Relaxed surfaces of InGaAg2O4 (P2/m)

Miller indices refer to the conventional cell with roughly a = 5.4 Å, b = 3.1 Å, c = 6.5 Å, beta = 106.2°. A slab's termination, or an adsorbate's site, needn't be the most stable one. Unless it was free, the lattice is the bulk crystal's, which may come from another functional.

A (11-1) slab (8 Ag, 4 Ga, 4 In and 16 O atoms), relaxed in r2SCAN:
32
Lattice="6.2798 0 0 3.1106 6.502 0 0 0 23.4918" pbc="T T F"
O 4.835 5.275 7.233
O 7.689 5.191 7.409
Ag 4.714 3.249 7.836
In 3.129 6.295 7.824
Ag 1.539 3.195 7.971
Ga 6.238 6.268 8.018
O 4.608 1.158 8.23
O 1.646 1.159 8.444
O 6.162 5.985 9.929
O 3.226 6.005 9.953
Ga 1.567 0.749 10.448
In 4.733 0.783 10.406
Ag 3.13 3.986 10.47
Ag 6.283 3.981 10.501
O 3.042 1.963 10.963
O 6.392 1.984 11.059
O 1.491 0.254 12.433
O 4.841 0.274 12.529
Ga 6.316 1.488 13.044
Ag 4.711 4.758 12.991
Ag 7.863 4.753 13.022
In 3.15 1.454 13.086
O 1.488 2.735 13.539
O 4.832 2.754 13.562
O 6.237 1.078 15.047
O 3.275 1.079 15.261
Ga 4.756 2.471 15.474
Ag 3.175 5.544 15.52
In 1.585 2.444 15.668
Ag 6.28 5.49 15.656
O 3.304 3.548 16.083
O 6.158 3.464 16.258

A (100) slab (6 Ag, 3 Ga, 3 In and 12 O atoms), relaxed in r2SCAN with the first 8 atoms held:
24
Lattice="3.1288 0 0 0 6.5215 0 0 0 28.6291" pbc="T T F"
O 1.564 0.256 12.419
In 0 1.551 13.119
Ag 1.564 4.811 13.119
O 1.564 2.845 13.819
O 0 1.107 15.248
Ga 1.564 2.326 15.729
Ag 0 5.587 15.729
O 0 3.545 16.21
O 1.564 5.185 7.231
Ag 1.564 3.24 7.986
In 0 6.319 7.958
O 1.564 1.203 8.525
O 0 6.058 10.086
Ga 1.564 0.759 10.499
Ag 0 4.017 10.548
O 0 1.972 10.968
O 1.564 1.812 17.64
Ag 1.564 6.367 18.282
In 0 3.072 18.356
O 1.564 4.405 18.95
O 0 2.731 20.546
Ga 1.564 4.121 20.849
Ag 0 0.641 20.92
O 0 5.103 21.399
